Relaxed structures: Fm-3m Al(111) on P63/mmc La(0001)

16 cells of Al(111) on 9 of La(0001), with [1-10] along [11-20]; the film is strained by +0.0% and +0.0% in the plane and +0.1% along its normal. The learned potential PET-MAD placed the film on the substrate, for up to three pairs of terminations. DFT then relaxed up to 6 Å on each side of the interface, with the rest of the substrate held and the rest of the film rigid, and the same atoms of each slab alone.

The interface (Al96La36), relaxed in r2SCAN+rVV10:
132
Lattice="11.2508 0 0 -5.6254 9.7435 0 0 0 38.4" pbc="T T F"
La 0.004 2.159 7.68
La 3.754 2.159 7.68
La 7.505 2.159 7.68
La -1.871 5.407 7.68
La 1.879 5.407 7.68
La 5.629 5.407 7.68
La -3.746 8.655 7.68
La 0.004 8.655 7.68
La 3.754 8.655 7.68
La -1.863 3.236 10.449
La 1.887 3.236 10.449
La 5.638 3.236 10.449
La -3.738 6.484 10.449
La 0.012 6.484 10.449
La 3.762 6.484 10.449
La -5.613 9.732 10.449
La -1.863 9.732 10.449
La 1.887 9.732 10.449
La 0.287 1.965 13.444
La 2.186 5.231 13.43
La -1.628 5.253 13.441
La 4.009 1.997 13.505
La 7.828 2.001 13.505
La 0.272 8.433 13.495
La 5.893 5.277 13.62
La -3.513 8.476 13.617
La 4.029 8.473 13.586
La 5.77 1 16.34
La 0.112 4.269 16.415
La 9.493 1.042 16.526
La 2.056 1.081 16.502
La 3.843 4.185 16.5
La 7.655 4.204 16.508
La -1.693 7.51 16.511
La 1.96 7.502 16.515
La 5.76 7.503 16.84
Al 4.252 0.205 19.129
Al 7.164 0.208 19.145
Al 5.709 2.728 19.126
Al -1.378 5.136 19.142
Al 0.104 2.586 19.159
Al 2.913 2.66 19.242
Al 8.527 2.664 19.244
Al 1.572 5.133 19.154
Al 0.088 7.543 19.244
Al 1.449 0.147 19.389
Al 9.967 0.158 19.441
Al 4.357 5.184 19.387
Al 7.068 5.179 19.397
Al -2.815 7.547 19.405
Al 2.98 7.548 19.436
Al 5.706 7.542 19.768
Al 4.302 1.859 21.547
Al 0.084 4.293 21.52
Al 1.483 1.887 21.61
Al 7.107 1.857 21.554
Al 9.932 1.892 21.625
Al 2.866 4.286 21.608
Al 5.706 4.271 21.638
Al 8.552 4.283 21.609
Al -1.299 6.706 21.611
Al 1.462 6.708 21.622
Al -2.712 9.18 21.641
Al 0.079 9.171 21.553
Al 2.866 9.181 21.668
Al 4.253 6.701 21.777
Al 7.165 6.7 21.772
Al 5.709 9.22 21.779
Al 0.099 1.036 23.967
Al 2.912 1.036 23.967
Al 5.724 1.036 23.967
Al 8.537 1.036 23.967
Al -1.307 3.472 23.967
Al 1.505 3.472 23.967
Al 4.318 3.472 23.967
Al 7.131 3.472 23.967
Al -2.714 5.908 23.967
Al 0.099 5.908 23.967
Al 2.912 5.908 23.967
Al 5.724 5.908 23.967
Al -4.12 8.344 23.967
Al -1.307 8.344 23.967
Al 1.505 8.344 23.967
Al 4.318 8.344 23.967
Al 1.505 0.224 26.267
Al 4.318 0.224 26.267
Al 7.131 0.224 26.267
Al 9.943 0.224 26.267
Al 0.099 2.66 26.267
Al 2.912 2.66 26.267
Al 5.724 2.66 26.267
Al 8.537 2.66 26.267
Al -1.307 5.096 26.267
Al 1.505 5.096 26.267
Al 4.318 5.096 26.267
Al 7.131 5.096 26.267
Al -2.714 7.532 26.267
Al 0.099 7.532 26.267
Al 2.912 7.532 26.267
Al 5.724 7.532 26.267
Al 1.507 1.844 28.563
Al 4.32 1.844 28.563
Al 7.132 1.844 28.563
Al 9.945 1.844 28.563
Al 0.101 4.28 28.563
Al 2.913 4.28 28.563
Al 5.726 4.28 28.563
Al 8.539 4.28 28.563
Al -1.306 6.716 28.563
Al 1.507 6.716 28.563
Al 4.32 6.716 28.563
Al 7.132 6.716 28.563
Al -2.712 9.152 28.563
Al 0.101 9.152 28.563
Al 2.913 9.152 28.563
Al 5.726 9.152 28.563
Al 0.097 1.027 30.881
Al 2.91 1.027 30.881
Al 5.723 1.027 30.881
Al 8.535 1.027 30.881
Al -1.309 3.463 30.881
Al 1.504 3.463 30.881
Al 4.316 3.463 30.881
Al 7.129 3.463 30.881
Al -2.715 5.899 30.881
Al 0.097 5.899 30.881
Al 2.91 5.899 30.881
Al 5.723 5.899 30.881
Al -4.122 8.335 30.881
Al -1.309 8.335 30.881
Al 1.504 8.335 30.881
Al 4.316 8.335 30.881

The strained slab of Fm-3m Al(111) alone (Al96), relaxed in r2SCAN+rVV10:
96
Lattice="11.2508 0 0 -5.6254 9.7435 0 0 0 25.6" pbc="T T F"
Al 1.448 0.277 7.035
Al 4.261 0.277 7.035
Al 7.074 0.277 7.035
Al 9.887 0.277 7.035
Al 0.042 2.712 7.035
Al 2.855 2.712 7.035
Al 5.667 2.712 7.035
Al 8.48 2.712 7.035
Al -1.364 5.148 7.035
Al 1.448 5.148 7.035
Al 4.261 5.148 7.035
Al 7.074 5.148 7.035
Al -2.771 7.584 7.035
Al 0.042 7.584 7.035
Al 2.855 7.584 7.035
Al 5.667 7.584 7.035
Al 1.45 1.898 9.354
Al 4.262 1.898 9.354
Al 7.075 1.898 9.354
Al 9.888 1.898 9.354
Al 0.043 4.334 9.354
Al 2.856 4.334 9.354
Al 5.669 4.334 9.354
Al 8.481 4.334 9.354
Al -1.363 6.77 9.354
Al 1.45 6.77 9.354
Al 4.262 6.77 9.354
Al 7.075 6.77 9.354
Al -2.769 9.206 9.354
Al 0.043 9.206 9.354
Al 2.856 9.206 9.354
Al 5.669 9.206 9.354
Al 0.04 1.087 11.651
Al 2.853 1.087 11.651
Al 5.666 1.087 11.651
Al 8.479 1.087 11.651
Al -1.366 3.523 11.651
Al 1.447 3.523 11.651
Al 4.259 3.523 11.651
Al 7.072 3.523 11.651
Al -2.772 5.958 11.651
Al 0.04 5.958 11.651
Al 2.853 5.958 11.651
Al 5.666 5.958 11.651
Al -4.179 8.394 11.651
Al -1.366 8.394 11.651
Al 1.447 8.394 11.651
Al 4.259 8.394 11.651
Al 1.447 0.275 13.95
Al 4.259 0.275 13.95
Al 7.072 0.275 13.95
Al 9.885 0.275 13.95
Al 0.04 2.711 13.95
Al 2.853 2.711 13.95
Al 5.666 2.711 13.95
Al 8.479 2.711 13.95
Al -1.366 5.146 13.95
Al 1.447 5.146 13.95
Al 4.259 5.146 13.95
Al 7.072 5.146 13.95
Al -2.772 7.582 13.95
Al 0.04 7.582 13.95
Al 2.853 7.582 13.95
Al 5.666 7.582 13.95
Al 1.448 1.895 16.247
Al 4.261 1.895 16.247
Al 7.074 1.895 16.247
Al 9.886 1.895 16.247
Al 0.042 4.33 16.247
Al 2.855 4.33 16.247
Al 5.667 4.33 16.247
Al 8.48 4.33 16.247
Al -1.364 6.766 16.247
Al 1.448 6.766 16.247
Al 4.261 6.766 16.247
Al 7.074 6.766 16.247
Al -2.771 9.202 16.247
Al 0.042 9.202 16.247
Al 2.855 9.202 16.247
Al 5.667 9.202 16.247
Al 0.039 1.078 18.565
Al 2.851 1.078 18.565
Al 5.664 1.078 18.565
Al 8.477 1.078 18.565
Al -1.368 3.514 18.565
Al 1.445 3.514 18.565
Al 4.258 3.514 18.565
Al 7.07 3.514 18.565
Al -2.774 5.949 18.565
Al 0.039 5.949 18.565
Al 2.851 5.949 18.565
Al 5.664 5.949 18.565
Al -4.18 8.385 18.565
Al -1.368 8.385 18.565
Al 1.445 8.385 18.565
Al 4.258 8.385 18.565
